Relaxed surfaces of Y5Si4 (P41212)

Miller indices refer to the conventional cell with roughly a = 7.7 Å, c = 14.3 Å. A slab's termination, or an adsorbate's site, needn't be the most stable one. Unless it was free, the lattice is the bulk crystal's, which may come from another functional.

A (001) slab (16 Si and 20 Y atoms, net moment 2.8 μB), relaxed in r2SCAN with the first 14 atoms held:
36
Lattice="7.6814 0 0 0 7.6814 0 0 0 28.914" pbc="T T F"
Y 3.912 6.665 11.852
Si 6.149 1.24 12.058
Si 1.6 4.343 12.075
Y 3.942 2.802 13.02
Y 7.58 6.642 12.969
Si 2.241 0.503 13.914
Si 5.374 5.081 13.931
Y 7.61 2.824 14.138
Y 2.42 5.261 14.776
Y 4.857 0.071 15.415
Si 2.601 2.308 15.621
Si 7.179 5.441 15.638
Y 4.88 3.739 16.532
Y 1.039 0.102 16.583
Y 5.533 2.827 7.732
Si 0.478 2.064 8.494
Y 2.871 7.664 8.486
Si 4.819 5.452 8.78
Y 2.589 3.869 9.319
Y 6.611 7.517 9.419
Si 4.376 1.661 10.28
Si 1.245 6.182 10.441
Y 6.644 3.944 10.644
Y 1.405 1.432 11.211
Si 6.46 1.532 17.55
Si 3.342 6.081 17.515
Y 1.088 3.727 17.75
Y 6.266 6.261 18.327
Si 1.549 6.442 19.139
Si 6.074 3.294 19.163
Y 3.896 0.942 19.306
Y 0.018 0.991 20.243
Y 3.836 4.849 20.219
Si 2.053 2.794 20.504
Y 0.093 4.772 21.007
Si 5.697 6.824 21.04

A (001) slab (32 Si and 40 Y atoms, net moment 6 μB), relaxed in r2SCAN with the first 34 atoms held:
72
Lattice="7.6814 0 0 0 15.3629 0 0 0 29.5526" pbc="T T F"
Y 6.665 3.769 11.852
Y 6.665 11.451 11.852
Si 1.24 1.533 12.058
Si 4.343 6.081 12.075
Si 1.24 9.214 12.058
Si 4.343 13.763 12.075
Y 6.642 0.102 12.969
Y 2.802 3.739 13.02
Y 6.642 7.783 12.969
Y 2.802 11.421 13.02
Si 5.081 2.308 13.931
Si 0.503 5.441 13.914
Si 5.081 9.989 13.931
Si 0.503 13.122 13.914
Y 2.824 0.071 14.138
Y 2.824 7.753 14.138
Y 5.261 5.261 14.776
Y 5.261 12.943 14.776
Y 0.071 2.824 15.415
Y 0.071 10.506 15.415
Si 5.441 0.503 15.638
Si 2.308 5.081 15.621
Si 5.441 8.184 15.638
Si 2.308 12.762 15.621
Y 3.739 2.802 16.532
Y 3.739 10.483 16.532
Y 0.102 6.642 16.583
Y 0.102 14.324 16.583
Si 1.533 1.24 17.494
Si 6.081 4.343 17.477
Si 1.533 8.921 17.494
Si 6.081 12.025 17.477
Y 3.769 6.665 17.701
Y 3.769 14.346 17.701
Y 2.804 9.734 7.696
Si 2.077 7.119 8.499
Y 7.62 12.419 8.478
Si 1.965 14.53 8.496
Y 7.614 4.835 8.581
Si 5.422 10.436 8.712
Si 5.644 2.878 9.055
Y 7.666 1.04 9.334
Y 3.871 4.961 9.34
Y 7.527 8.719 9.403
Y 3.879 12.636 9.389
Y 3.801 0.997 10.269
Si 1.641 10.932 10.322
Si 1.637 3.329 10.379
Si 6.161 14.123 10.412
Si 6.159 6.446 10.457
Y 3.944 8.688 10.632
Y 1.438 6.267 11.226
Y 1.428 13.962 11.219
Y 6.268 1.429 18.34
Y 6.287 9.126 18.311
Y 1.018 3.946 18.917
Si 6.45 6.17 19.095
Si 6.443 13.821 19.139
Si 3.303 9.268 19.165
Si 3.284 1.713 19.255
Y 0.985 11.479 19.271
Y 1.016 15.282 20.141
Y 5.043 3.888 20.215
Y 1.038 7.596 20.194
Y 4.905 11.518 20.215
Si 2.881 13.324 20.463
Si 2.802 5.476 20.776
Y 4.786 0.003 21.043
Y 4.803 7.579 21.001
Si 6.87 9.615 21.028
Si 7.173 2.134 21.056
Y 2.12 2.864 21.839

A (110) slab (32 Si and 40 Y atoms, net moment 9.7 μB), relaxed in r2SCAN:
72
Lattice="10.8632 0 0 0 14.2526 0 0 0 26.1632" pbc="T T F"
Y 1.992 3.259 7.733
Si 3.424 8.114 8.23
Si 7.426 6.139 8.295
Y 6.213 8.801 8.414
Y 0.678 8.945 8.386
Y 4.727 5.514 8.494
Y 10.087 5.182 8.593
Si 1.934 6.245 8.943
Si 10.567 2.265 9.036
Si 8.918 7.859 9.056
Y 5.403 0.014 9.4
Si 4.206 2.722 9.394
Si 6.543 11.526 9.52
Si 0.451 11.617 9.477
Y 1.893 0.474 9.741
Y 7.425 3.079 9.682
Y 3.439 11.181 9.654
Y 8.982 13.587 9.758
Y 8.847 10.095 10.971
Y 2.03 4.196 11.115
Si 1.213 9.846 11.148
Si 5.749 9.779 11.133
Si 5.148 4.583 11.17
Y 7.315 6.634 11.242
Y 10.846 7.175 11.224
Y 3.5 7.722 11.17
Si 9.493 4.598 11.324
Si 7.349 0.92 11.716
Si 3.552 13.433 11.74
Y 10.17 1.851 12.048
Y 0.705 12.559 12.166
Y 4.652 1.876 12.262
Y 6.246 12.487 12.3
Si 1.959 1.019 12.728
Si 8.916 13.393 12.766
Y 7.395 3.592 13.077
Y 3.468 10.718 13.086
Si 1.947 6.266 13.397
Si 8.904 8.145 13.435
Y 4.618 5.361 13.863
Y 6.211 9.002 13.901
Y 10.158 5.432 13.998
Y 0.694 8.977 14.115
Si 7.311 6.307 14.423
Si 3.514 8.047 14.448
Si 1.37 11.724 14.839
Y 0.017 0.048 14.939
Y 3.548 13.76 14.921
Y 7.364 0.595 14.993
Si 5.114 2.652 15.03
Si 9.65 2.72 15.015
Y 8.833 11.322 15.048
Si 5.715 11.709 14.993
Y 2.017 2.968 15.192
Y 1.881 6.46 16.406
Y 8.97 7.601 16.422
Y 7.424 4.054 16.509
Y 3.439 10.206 16.481
Si 4.32 4.4 16.643
Si 10.412 4.491 16.686
Y 5.461 7.14 16.764
Si 6.657 9.848 16.769
Si 1.945 0.733 17.107
Si 0.296 9.391 17.128
Si 8.929 13.371 17.22
Y 0.776 12.309 17.57
Y 4.65 1.675 17.749
Y 6.136 12.641 17.669
Y 10.185 1.818 17.777
Si 7.439 0.988 17.934
Si 3.437 13.265 17.868
Y 8.872 10.385 18.43

A (101) slab (32 Si and 40 Y atoms, net moment 9 μB), relaxed in r2SCAN:
72
Lattice="7.6814 0 0 0 16.1908 0 0 0 28.8362" pbc="T T F"
Si 6.226 3.969 7.847
Si 4.889 16.06 7.926
Y 7.418 1.433 8.168
Y 3.847 2.459 8.401
Si 2.338 7.737 8.689
Y 1.01 5.097 8.892
Y 4.843 6.164 9.121
Y 6.625 14.163 9.124
Si 6.348 11.264 9.36
Y 1.454 11.795 9.609
Y 7.554 8.647 9.849
Y 2.82 15.169 9.834
Y 4.043 9.6 10.058
Si 5.39 0.535 10.194
Si 1.582 2.443 10.307
Si 4.461 12.478 10.342
Y 6.222 3.374 10.669
Si 3.331 4.161 10.845
Si 7.138 6.081 11.268
Y 2.444 6.933 11.498
Si 5.342 7.71 11.732
Si 0.556 13.825 11.662
Y 0.114 0.586 11.889
Si 1.658 9.735 11.973
Y 6.745 11.26 12.309
Y 5.272 14.543 12.292
Y 3.738 1.593 12.462
Y 1.057 4.123 12.785
Y 2.846 12.252 12.767
Si 2.314 15.152 12.805
Y 4.852 5.17 13.363
Si 6.447 2.644 13.632
Y 7.577 7.853 13.556
Y 3.937 8.818 14.124
Si 1.269 10.375 14.316
Si 6.082 0.293 14.367
Si 2.242 6.279 14.469
Si 5.11 12.388 14.521
Y 0.097 13.945 14.712
Si 2.607 3.928 15.205
Y 3.736 14.91 15.28
Y 1.011 1.402 15.473
Si 6.155 7.611 16.031
Y 4.897 2.449 16.051
Y 6.687 10.511 16.069
Y 7.579 4.979 16.375
Y 1.432 8.22 16.544
Y 2.904 11.503 16.528
Y 3.955 5.986 16.948
Si 5.499 13.028 16.863
Si 1.501 15.053 17.104
Si 4.397 8.937 17.174
Y 6.285 15.83 17.338
Si 3.297 0.491 17.569
Si 7.172 2.412 17.992
Y 2.381 3.198 18.167
Si 5.423 4.129 18.529
Si 0.62 10.285 18.494
Si 1.549 6.037 18.642
Y 0.202 13.163 18.778
Y 6.661 7.594 19.002
Y 3.713 14.116 18.987
Y 5.295 10.968 19.227
Si 2.507 11.499 19.477
Y 1.002 0.408 19.716
Y 2.784 8.6 19.712
Y 4.851 1.475 19.944
Si 6.179 15.026 20.148
Y 0.007 4.113 20.435
Y 3.578 5.14 20.669
Si 1.048 6.703 20.91
Si 2.385 2.603 20.989

A (221) slab (64 Si and 80 Y atoms, net moment 28.5 μB), relaxed in r2SCAN with the first 66 atoms held:
144
Lattice="10.8632 0 0 5.4316 29.018 0 0 0 25.339" pbc="T T F"
Si 8.923 26.368 10.95
Y 3.384 9.747 11.016
Si 7.392 19.115 11.03
Si 11.07 9.947 11.068
Si 6.661 9.967 11.051
Y 2.047 2.458 11.193
Si 5.224 2.664 11.218
Si 9.634 2.677 11.241
Y 6.095 25.41 11.198
Y 10.057 18.085 11.298
Si 14.334 20.776 11.346
Y 11.67 25.334 11.329
Si 12.803 28.061 11.273
Y 4.769 18.108 11.448
Y 7.378 4.723 11.522
Y 8.917 11.973 11.543
Y 5.432 12.608 11.624
Y 10.863 5.343 11.679
Y 8.854 23.485 11.652
Y 3.485 5.977 11.761
Y 12.81 13.228 11.782
Y 15.632 28.861 11.855
Si 12.803 18.908 12.031
Y 11.67 21.635 11.974
Si 14.334 26.193 11.957
Y 10.057 28.884 12.006
Si 4.203 15.274 12.062
Si 10.656 15.287 12.086
Y 7.479 15.493 12.11
Y 6.095 21.559 12.106
Si 5.639 8.004 12.235
Si 12.092 7.983 12.253
Y 8.816 8.204 12.288
Si 7.392 27.854 12.273
Si 8.923 20.601 12.353
Y 7.44 1.467 12.986
Si 3.492 11.351 13.618
Si 1.961 4.098 13.698
Y 14.247 23.747 13.683
Si 11.07 23.948 13.736
Si 6.661 23.968 13.719
Y 11.526 10.393 13.865
Si 7.371 13.044 13.94
Y 12.911 16.459 13.861
Si 5.224 16.665 13.885
Si 9.634 16.677 13.909
Y 4.625 3.068 13.966
Si 8.902 5.758 14.014
Y 6.238 10.316 13.997
Y 10.2 3.091 14.116
Y 7.378 18.724 14.19
Y 8.917 25.974 14.21
Y 3.423 8.467 14.319
Y 10.863 19.344 14.347
Y 5.432 26.609 14.292
Y 14.348 19.978 14.429
Y 12.81 27.229 14.449
Y 10.2 13.843 14.523
Y 6.238 6.618 14.642
Si 8.902 11.176 14.625
Si 9.634 0.257 14.73
Si 7.371 3.89 14.698
Y 4.625 13.866 14.673
Si 5.224 0.27 14.754
Y 2.047 0.475 14.778
Y 11.526 6.541 14.774
Y 1.958 2.19 7.729
Si 5.816 25.103 8.403
Si 10.428 17.923 8.528
Y 8.856 24.763 8.497
Si 11.993 25.038 8.457
Y 10.1 4.053 8.633
Si 7.429 4.986 8.611
Y 6.118 11.393 8.571
Y 11.621 11.462 8.645
Si 8.886 12.297 8.577
Si 4.347 17.786 8.603
Y 4.777 4.188 8.795
Y 7.484 17.476 8.752
Y 10.857 27.663 8.845
Si 3.436 6.728 8.944
Si 12.821 14.002 8.908
Y 5.427 20.394 8.884
Y 8.857 9.468 8.967
Y 14.366 26.835 9.018
Y 12.715 19.808 9.069
Y 4.718 14.95 9.19
Y 10.091 14.913 9.196
Si 10.622 1.22 9.277
Si 4.235 1.313 9.323
Y 11.67 7.614 9.284
Y 9.031 20.844 9.298
Y 7.233 28.068 9.262
Si 1.962 4.815 9.372
Y 6.092 7.476 9.367
Si 3.471 12.209 9.402
Si 11.153 22.97 9.44
Y 7.483 1.524 9.548
Si 6.676 23.021 9.507
Si 7.389 13.901 9.595
Y 14.27 23.328 9.594
Si 8.921 6.571 9.728
Y 12.839 16.596 10.042
Si 12.79 12.772 14.891
Si 3.515 5.573 14.991
Si 5.633 22.029 14.969
Si 12.069 22.049 14.998
Y 8.825 22.246 14.978
Y 7.403 15.356 15.927
Si 14.345 25.452 16.292
Y 7.47 1.375 16.448
Y 8.833 8.612 16.381
Si 12.815 18.068 16.371
Si 12.114 8.918 16.467
Si 5.715 8.973 16.526
Si 7.389 27.036 16.475
Si 4.306 1.66 16.567
Si 10.473 1.727 16.617
Si 8.9 19.747 16.569
Y 11.544 24.543 16.638
Y 1.893 3.695 16.655
Y 3.598 11.102 16.671
Y 6.235 24.349 16.689
Y 4.647 17.04 16.774
Y 10.149 17 16.78
Y 8.956 5.089 16.939
Y 7.285 12.144 16.903
Y 14.281 22.513 17.035
Si 8.883 25.219 17.016
Y 5.465 4.286 17.114
Y 10.85 11.54 17.087
Si 7.388 17.949 17.061
Y 12.903 14.452 17.173
Y 6.185 20.486 17.348
Y 10.087 27.852 17.258
Y 15.609 27.967 17.33
Si 4.986 14.018 17.439
Si 9.781 14.156 17.363
Si 14.308 19.67 17.395
Y 11.539 20.566 17.424
Si 12.848 27.119 17.364
Si 6.566 6.911 17.518
Y 3.415 7.145 17.463
Si 11.238 6.858 17.573

A (111) slab (48 Si and 60 Y atoms, net moment 20.9 μB), relaxed in r2SCAN with the first 45 atoms held:
108
Lattice="10.8632 0 0 5.4316 15.2525 0 0 0 30.4096" pbc="T T F"
Y 2.009 1.395 12.117
Si 6.661 7.94 12.535
Si 11.07 7.963 12.522
Y 14.348 11.992 12.534
Y 3.384 8.151 12.609
Y 10.863 12.603 12.726
Y 7.378 13.186 12.989
Si 7.392 3.861 13.279
Y 10.057 2.8 13.362
Y 4.769 2.797 13.514
Si 9.634 15.151 13.623
Si 16.088 15.16 13.648
Y 7.479 0.105 13.709
Si 3.471 5.441 13.881
Si 1.94 3.482 14.228
Y 6.095 10.03 14.545
Si 8.923 11.016 14.468
Y 11.67 6.177 14.649
Y 8.854 8.054 14.655
Y 11.67 9.932 14.661
Si 8.923 5.093 14.842
Y 6.095 6.079 14.765
Si 12.803 12.627 15.082
Si 14.334 10.668 15.429
Y 2.047 0.751 15.601
Si 5.224 0.949 15.661
Si 9.634 0.957 15.687
Y 4.769 13.312 15.795
Y 10.057 13.309 15.948
Si 7.392 12.247 16.031
Y 7.378 2.923 16.321
Y 10.863 3.506 16.584
Y 3.384 7.958 16.701
Y 3.485 4.116 16.776
Si 11.07 8.146 16.788
Si 6.661 8.169 16.775
Y 12.872 14.714 17.193
Si 5.639 6.029 17.597
Si 12.092 6.005 17.611
Y 8.917 10.058 17.61
Y 8.816 6.217 17.684
Y 5.432 10.669 17.801
Y 12.81 11.252 18.064
Y 4.625 0.866 18.438
Si 1.961 1.927 18.354
Y 5.392 14.584 7.656
Y 7.446 0.105 8.267
Y 4.775 4.733 8.303
Y 10.107 4.791 8.395
Si 9.802 1.854 8.545
Si 1.998 5.476 8.457
Si 5.112 1.936 8.567
Y 2.061 2.151 8.781
Si 8.912 7.348 9.169
Si 7.422 5.484 9.299
Si 14.317 12.978 9.339
Y 11.493 11.971 9.426
Y 14.294 10.012 9.538
Y 11.58 7.914 9.586
Y 6.23 8.114 9.564
Y 6.257 11.906 9.585
Si 3.485 6.96 9.786
Si 7.325 14.542 10.026
Y 7.51 2.81 10.44
Si 8.879 12.611 10.475
Si 4.282 2.925 10.632
Si 10.633 2.932 10.598
Y 10.166 15.243 10.638
Y 15.478 15.247 10.87
Si 12.806 14.128 10.972
Y 1.968 4.831 11.328
Y 5.448 5.463 11.542
Y 8.827 9.853 11.592
Si 12.077 10.094 11.612
Si 5.615 10.082 11.667
Y 8.946 6.014 11.799
Y 10.18 0.85 18.627
Si 10.628 13.17 18.742
Si 15.102 13.216 18.732
Y 7.475 13.4 18.808
Si 8.875 3.528 18.952
Si 7.33 1.505 19.329
Si 3.469 9.087 19.532
Y 6.194 4.195 19.699
Y 3.424 6.108 19.653
Si 3.495 3.135 19.846
Y 11.514 4.172 19.766
Y 6.195 7.996 19.828
Y 11.517 8.053 19.756
Si 7.407 10.731 20.168
Si 8.856 8.689 20.287
Y 12.901 14.038 20.583
Si 9.657 14.203 20.815
Y 10.18 11.249 20.892
Si 5.21 14.255 20.887
Si 12.897 10.387 21.02
Y 4.686 11.369 21.012
Y 1.814 1.157 21.258
Y 8.892 2.348 21.733
Y 8.862 5.901 21.681
Y 5.419 1.466 21.767
Si 5.592 6.127 21.934
Si 12.062 6.078 21.903
Y 3.325 8.062 22.329
Y 7.474 13.002 22.274
Si 11.234 3.874 22.573
Si 6.573 4.001 22.561
Y 3.395 4.24 22.561

A (112) slab (48 Si and 60 Y atoms, net moment 25.2 μB), relaxed in r2SCAN with the first 46 atoms held:
108
Lattice="10.8632 0 0 0 17.9205 0 0 0 29.384" pbc="T T F"
Y 6.238 6.703 11.995
Y 5.432 13.41 11.97
Y 0.663 6.575 12.078
Y 1.947 13.895 12.388
Y 3.423 8.502 12.532
Y 2.009 17.462 12.532
Y 1.947 3.108 12.677
Y 0.663 10.428 12.986
Y 5.432 3.593 13.094
Y 6.238 10.3 13.069
Si 3.492 11.395 13.192
Y 8.917 4.124 13.451
Si 4.203 15.6 13.552
Si 10.656 15.601 13.579
Y 7.479 15.774 13.693
Si 8.902 10.789 14.015
Y 10.057 0.536 14.124
Si 7.371 12.766 14.237
Y 4.769 0.489 14.269
Si 7.392 1.577 14.344
Y 8.816 7.829 14.467
Si 1.229 8.011 14.597
Si 5.639 7.985 14.604
Si 0.207 5.725 14.78
Si 6.661 5.699 14.787
Y 3.384 5.881 14.917
Si 1.961 12.133 15.04
Si 1.94 0.945 15.147
Y 10.2 13.221 15.115
Y 4.625 13.174 15.26
Si 3.471 2.922 15.369
Y 2.047 15.857 15.691
Si 5.224 16.03 15.805
Si 9.634 16.031 15.832
Y 3.485 9.586 15.933
Si 8.923 2.316 16.192
Y 0.807 3.41 16.315
Y 0 10.118 16.29
Y 6.095 3.283 16.398
Y 7.378 10.602 16.707
Y 8.854 5.209 16.852
Y 7.44 14.169 16.852
Y 7.378 17.736 16.996
Y 6.095 7.135 17.306
Y 0 0.3 17.414
Y 0.807 7.008 17.389
Y 10.831 16.73 7.668
Y 7.437 17.302 8.466
Y 6.205 13.644 8.704
Y 0.669 13.585 8.82
Si 8.881 14.783 8.861
Si 9.803 0.998 9.229
Si 5.105 1.051 9.262
Y 2.065 1.16 9.519
Y 3.311 7.266 9.46
Si 3.447 14.014 9.723
Y 4.812 3.838 9.769
Y 10.135 3.871 9.92
Si 1.885 15.973 9.925
Si 2.048 4.665 10.078
Y 3.338 11.125 10.261
Si 0.287 11.229 10.277
Si 6.561 11.245 10.283
Si 5.556 9.038 10.395
Si 1.213 9.012 10.48
Y 8.839 9.175 10.725
Si 7.366 15.364 10.731
Y 4.715 16.509 10.684
Si 7.442 4.273 10.948
Y 10.048 16.469 10.944
Y 7.51 1.385 11.301
Si 8.894 6.189 11.277
Si 4.265 1.414 11.522
Si 10.647 1.461 11.493
Y 8.867 12.793 11.464
Si 3.483 5.56 11.868
Si 8.925 8.123 17.484
Y 3.479 0.882 17.788
Si 5.226 12.288 17.903
Si 9.698 12.301 17.879
Y 2.087 12.43 17.988
Si 3.449 7.584 18.117
Y 4.627 15.197 18.457
Y 3.395 4.605 18.595
Si 2.002 9.523 18.558
Si 1.948 16.305 18.631
Y 10.167 15.106 18.696
Si 6.654 4.72 18.903
Si 0.135 4.662 18.964
Y 8.77 2.592 19.121
Si 1.231 2.452 19.162
Si 5.591 2.581 19.26
Si 7.482 8.976 19.261
Y 4.788 9.823 19.412
Si 7.334 15.585 19.469
Y 10.145 9.861 19.557
Si 8.882 17.616 19.571
Y 8.771 6.434 19.935
Y 7.481 12.577 19.873
Si 10.734 12.613 20.15
Si 4.285 12.697 20.178
Y 6.229 0.106 20.499
Si 3.475 17.068 20.49
Y 0.649 0.024 20.701
Y 1.988 14.506 20.951
Y 3.381 2.046 21.124
Y 2.092 11.057 21.21
Y 5.39 14.906 21.7

A (102) slab (32 Si and 40 Y atoms, net moment 16.2 μB), relaxed in r2SCAN:
72
Lattice="7.6814 0 0 0 20.956 0 0 0 26.3287" pbc="T T F"
Si 1.717 5.7 7.828
Y 0 3.547 8.509
Y 6.98 7.177 8.608
Y 1.043 17.744 8.654
Si 0.471 9.789 8.902
Si 2.422 20.217 9.017
Si 2.012 1.614 9.066
Y 2.815 7.94 9.162
Si 1.542 14.937 9.198
Y 4.858 18.656 9.199
Y 3.757 4.138 9.354
Y 5.353 10.369 9.363
Y 6.243 15.44 9.423
Y 0.266 12.529 9.973
Si 2.383 10.662 10.09
Si 3.357 16.264 10.076
Si 1.282 5.638 10.181
Y 7.599 20.891 10.508
Si 6.158 2.576 10.797
Si 5.127 7.677 10.904
Y 3.677 13.319 10.871
Y 3.931 0.73 11.088
Si 7.077 17.909 11.051
Y 1.399 2.976 11.558
Y 2.437 18.69 11.609
Y 6.602 5.312 11.731
Y 0.079 8.983 11.695
Y 1.01 15.631 11.964
Si 5.353 19.373 12.022
Si 6.061 11.509 12.069
Si 6.401 13.945 12.074
Si 4.34 3.43 12.243
Y 3.717 9.782 12.443
Y 2.839 6.095 12.618
Y 4.843 16.42 12.701
Si 1.594 0.245 12.984
Si 5.435 7.487 13.344
Y 1.002 12.268 13.628
Y 6.679 1.637 13.71
Y 7.558 18.906 13.886
Si 0.499 4.302 14.085
Si 1.512 9.315 14.307
Si 2.56 14.744 14.255
Si 2.221 17.179 14.26
Y 4.851 13.057 14.364
Y 2.761 2.42 14.598
Y 3.92 19.706 14.634
Y 6.278 9.998 14.719
Y 5.24 4.756 14.771
Y 0.09 7.002 15.241
Si 3.236 10.779 15.278
Si 1.286 0.055 15.425
Si 2.317 5.156 15.532
Y 7.517 15.37 15.458
Y 3.758 7.797 15.821
Si 5.123 2.094 16.148
Si 6.223 18.026 16.238
Si 7.198 12.424 16.253
Y 4.107 16.159 16.356
Y 2.402 13.248 16.905
Y 7.598 3.594 16.975
Y 1.512 18.319 16.966
Y 1.018 10.033 17.129
Si 5.383 13.751 17.13
Y 6.656 20.748 17.167
Si 5.852 6.118 17.262
Si 6.263 8.471 17.311
Si 4.311 18.899 17.427
Y 3.139 0.555 17.72
Y 4.883 10.944 17.675
Y 3.841 4.185 17.82
Si 5.557 2.032 18.501

A (103) slab (48 Si and 60 Y atoms, net moment 19.1 μB), relaxed in r2SCAN:
108
Lattice="7.6814 0 0 0 27.0957 0 0 0 27.4205" pbc="T T F"
Y 1.048 0.724 7.877
Y 1.879 12.492 7.873
Si 1.475 24.918 7.853
Y 7.679 22.476 8.112
Y 6.205 25.48 8.211
Si 5.146 17.27 8.39
Y 6.706 14.912 8.536
Y 4.82 1.545 8.57
Si 2.394 3.12 8.687
Si 1.61 9.784 8.815
Si 4.51 13.026 8.846
Si 1.936 20.798 8.865
Si 3.313 26.093 8.975
Y 7.632 7.449 9.074
Si 1.979 5.441 9.206
Y 3.68 23.042 9.213
Y 7.639 18.691 9.323
Y 2.986 15.527 9.574
Y 6.769 11.065 9.835
Y 3.709 7.825 10.008
Y 3.836 19.19 10.065
Si 6.041 21.074 10.17
Si 7.06 0.426 10.254
Y 7.576 3.497 10.272
Si 0.653 13.496 10.533
Si 6.4 23.432 10.561
Si 5.527 16.727 10.698
Y 0.985 25.14 10.693
Y 2.88 11.534 10.823
Y 2.429 1.111 10.96
Y 3.919 4.163 10.993
Si 6.128 6.03 11.111
Si 1.221 9.153 11.099
Si 5.327 1.703 11.462
Y 5.347 13.825 11.475
Y 4.841 25.754 11.595
Y 1.043 21.426 11.658
Si 1.579 18.38 11.84
Y 1.371 6.269 11.938
Si 2.362 14.099 12.218
Y 0.18 15.963 12.236
Si 5.166 10.961 12.386
Y 6.269 18.998 12.49
Y 6.584 8.498 12.606
Si 1.597 3.341 12.734
Si 4.311 6.564 12.713
Y 4.914 22.097 12.669
Si 2.627 23.77 12.667
Y 7.556 0.897 13.147
Si 3.364 19.579 13.062
Y 3.805 16.564 13.168
Si 2.263 26.187 13.18
Y 0.138 12.125 13.299
Y 2.818 9.073 13.631
Y 6.659 4.528 13.79
Y 3.978 1.476 14.122
Si 6.104 14.511 14.24
Y 3.716 12.705 14.273
Y 7.646 24.134 14.253
Si 7.205 21.119 14.359
Si 0.47 7.038 14.707
Si 5.438 10.261 14.687
Y 2.743 5.104 14.815
Si 6.467 16.928 14.754
Y 1.073 18.6 14.751
Y 2.428 21.7 14.931
Si 1.325 2.641 15.035
Y 4.021 24.734 15.184
Si 6.202 26.598 15.202
Y 5.212 7.332 15.483
Si 5.419 22.317 15.58
Y 1.001 14.944 15.825
Y 4.884 19.271 15.762
Y 1.506 26.872 15.946
Si 1.486 11.899 15.958
Si 5.061 4.448 16.322
Si 2.287 7.571 16.31
Y 0.078 9.439 16.427
Y 6.269 12.491 16.46
Y 6.721 2.068 16.598
Y 4.826 15.558 16.728
Si 1.686 23.97 16.722
Si 4.493 0.106 16.887
Si 2.559 17.266 16.859
Y 3.735 10.105 17.148
Si 3.219 13.176 17.167
Si 2.2 19.624 17.251
Y 7.55 5.777 17.412
Y 7.677 21.507 17.355
Y 2.928 2.537 17.586
Y 6.826 25.171 17.846
Y 3.798 22.007 18.098
Si 5.82 8.161 18.215
Y 7.52 17.656 18.208
Y 3.792 6.153 18.347
Si 7.154 14.605 18.445
Si 0.67 0.576 18.574
Si 5.451 3.818 18.606
Si 5.777 19.9 18.556
Si 6.235 10.482 18.734
Y 0.98 12.057 18.85
Y 2.866 25.786 18.884
Si 1.306 23.427 19.03
Y 2.364 15.218 19.209
Y 3.838 18.222 19.309
Y 5.72 1.11 19.548
Y 4.889 12.878 19.544
Si 5.316 15.779 19.567

A (201) slab (48 Si and 60 Y atoms, net moment 11.4 μB), relaxed in r2SCAN with the first 39 atoms held:
108
Lattice="7.6814 0 0 0 29.522 0 0 0 26.14" pbc="T T F"
Si 2.308 17.341 11.073
Si 1.6 11.799 11.385
Y 6.665 13.36 11.358
Si 7.179 8.073 11.517
Y 6.642 29.245 11.482
Si 1.533 4.389 11.56
Y 6.261 5.252 11.606
Y 2.42 8.952 11.568
Si 5.374 9.815 11.614
Si 3.338 6.131 11.657
Y 2.802 14.481 11.692
Y 2.824 0.844 11.816
Si 5.441 2.405 11.79
Si 6.149 26.385 12.101
Si 2.601 22.667 12.205
Si 6.081 18.942 12.268
Y 1.421 27.154 12.495
Si 4.343 27.939 12.893
Y 1.017 20.278 13.075
Y 7.61 23.965 13.089
Y 0.071 16.555 13.198
Si 5.081 14.988 13.311
Y 4.88 21.414 13.35
Y 7.58 10.338 13.372
Y 3.942 25.05 13.358
Y 0.102 2.916 13.524
Y 1.039 6.551 13.533
Y 3.739 17.628 13.511
Si 1.24 12.978 13.572
Y 3.912 11.411 13.684
Y 3.769 4.001 13.793
Y 4.857 7.687 13.807
Si 0.503 0.026 13.99
Y 5.261 0.812 14.387
Si 2.241 9.024 14.614
Si 6.441 5.299 14.678
Si 2.308 1.581 14.782
Si 1.6 25.561 15.093
Y 6.665 27.122 15.067
Y 2.561 24.698 7.647
Y 6.115 20.981 7.655
Y 6.596 15.622 7.791
Y 2.605 0.703 7.916
Si 5.344 25.581 7.938
Si 1.718 27.559 7.862
Y 6.717 28.779 7.924
Si 3.359 21.839 8.041
Si 6.967 23.82 7.983
Si 1.732 20.09 8.07
Si 5.351 18.156 8.22
Y 2.777 16.845 8.262
Si 6.33 12.78 8.484
Si 6.18 5.159 8.735
Si 2.353 9.052 8.665
Y 1.436 13.401 8.667
Si 4.398 14.164 9.166
Si 4.923 0.912 9.46
Y 7.517 2.733 9.522
Y 0.983 6.541 9.464
Y 4.854 7.624 9.485
Y 7.552 10.275 9.527
Y 4.012 11.247 9.544
Y 3.82 3.771 9.718
Y 1.011 22.347 9.727
Y 7.617 26.008 9.668
Y 0.076 18.721 9.779
Y 3.957 27.212 9.945
Si 1.258 28.715 9.918
Y 4.832 23.42 10.101
Si 0.556 15.79 10.216
Y 3.786 19.807 10.189
Y 5.253 16.59 10.695
Si 2.267 24.768 10.907
Si 6.465 21.065 10.982
Y 6.669 13.44 15.224
Si 1.489 18.187 15.261
Y 6.269 19.011 15.312
Si 3.279 19.888 15.322
Si 7.173 21.887 15.275
Y 2.392 22.693 15.276
Y 2.848 14.61 15.401
Si 5.451 23.699 15.377
Y 2.862 28.252 15.443
Si 5.476 16.116 15.478
Si 6.102 10.523 15.779
Si 2.68 6.783 15.853
Si 6.112 3.187 15.97
Y 7.588 7.991 16.426
Y 1.457 11.412 16.443
Y 1.082 4.449 16.497
Si 4.342 12.013 16.552
Y 0.067 0.715 16.776
Si 5.198 28.892 16.948
Y 4.928 5.599 17.096
Y 3.97 9.106 17.053
Si 1.06 26.821 17.121
Y 3.848 1.883 17.225
Y 3.632 25.254 17.245
Y 0.121 16.748 17.342
Y 3.729 17.659 17.307
Y 0.04 24.143 17.25
Y 1.002 20.36 17.439
Y 4.856 21.448 17.384
Si 0.595 13.97 17.528
Y 5.155 14.277 18.107
Si 2.413 22.824 18.14
Si 6.172 18.979 18.203
Si 2.467 15.236 18.26
